AuRhGeS4 (Imma)

AuRhGeS4 was derived from AgRhGeS4 (Imma; itself a constructed crystal) by replacing Ag by Au.

Method
VASP relaxed the cell in r2SCAN, with PBE PAW potentials (S, Ge_d, Rh_pv, Au), a 500 eV cutoff, Gaussian smearing of 0.02 eV. That geometry also served for the hybrid HSE06 (VASP). A copy was also relaxed with PBEsol (VASP).

Computing times, on virtual CPUs of a shared AMD EPYC server
Method | k-points | One run
r2SCAN (VASP) | 5×5×5 | not given
PBEsol (VASP) | 5×5×5 | not given
SCAN (GPAW) | 5×5×5 | 24 min on 8 CPUs
SCAN+rVV10 (VASP) | 5×5×5 | not given
LC-ωPBE (VASP) | 2×2×2 | not given
HSE06 (VASP) | 2×2×2 | not given
PBEsol+DMFT (w2dynamics) | 6×6×6 | not given
One run is the wall time to compute the 14-atom cell from scratch, at fixed geometry with those k-points, plus any analysis of its bands, orbitals and charges, which differs between methods. Semilocal runs correct the energies, forces and stresses of LC-ωPBE (VASP) and HSE06 (VASP) for a coarse k-mesh, and a single run's time leaves them out. DMFT's k-points and times are for primitive cells, which can have fewer atoms, and one run covers its bands and all the iterations of its loop.

The formation energy's elemental references include the S8 molecule. Optical values are for the mean permittivity over polarisations, from direct transitions, broadened by 0.1 eV or more, and lack excitons, local fields and phonons. They have a k-mesh of their own (8×8×8), which can leave them a few per cent off. For HSE06 they come from the transitions of r2SCAN, all moved by the difference between the direct gaps, which can jump by a few tenths of an eV where that gap changes its k-point or its bands. The onset of absorption is not the band gap. In tests on known crystals, it was typically 23% too low in PBEsol and 8% too low in r2SCAN, but 9% too high with the hybrid HSE06. The HSE06 k-mesh is coarse, which can put its gap about 0.05 eV off.

Properties
Property | r2SCAN | HSE06 | PBEsol
Band gap (eV) | 0.72 | 1.35 | 0.49
Formation energy (eV/atom) | −0.422 | n/a | −0.411
Volume per atom (Å³) | 18.55 | n/a | 18.16
Onset of strong absorption (10 per μm), in eV | 1.43 | 1.86 | 1.22
Reflectance at 589 nm (%) | 40.8 | 40.5 | 44.1

In r2SCAN the gap is indirect; the valence edge is mainly S p and Au d. LC-ωPBE typically makes a semiconductor's gap 4.5 eV too wide. The hybrid LC-ωPBE in the program VASP disagrees on the band gap, giving 5.61 eV. The machine-learned potential MACE-MPA-0 disagrees on the formation energy, giving −0.272 eV/atom. Dynamical mean-field theory (PBEsol+DMFT in w2dynamics; U = 4.5 eV and J = 0.67 eV on Rh d; a static U of 3 eV on S p) describes the paramagnet at 600 K. Such results depend on U and J, and a gap is typically 0.6 eV off. The paramagnet is an insulator, whose states are 9% Rh d just below the gap and 37% just above. It has a gap of about 0.7 eV and no large unscreened d moment.

Stability
At 0 K, the machine-learned potential MACE-MPA-0 finds no imaginary vibration at the zone centre.

Structure
data_AuRhGeS4
_symmetry_space_group_name_H-M 'Imma'
_symmetry_Int_Tables_number 74
_cell_length_a 7.184
_cell_length_b 7.232
_cell_length_c 9.996
_cell_angle_alpha 90
_cell_angle_beta 90
_cell_angle_gamma 90
loop_
_atom_site_label
_atom_site_fract_x
_atom_site_fract_y
_atom_site_fract_z
S1 0 0.0202 0.2369
S2 0.2153 0.25 0.0117
Ge1 0.25 0.25 0.25
Rh1 0 0 0
Au1 0 0.25 0.6143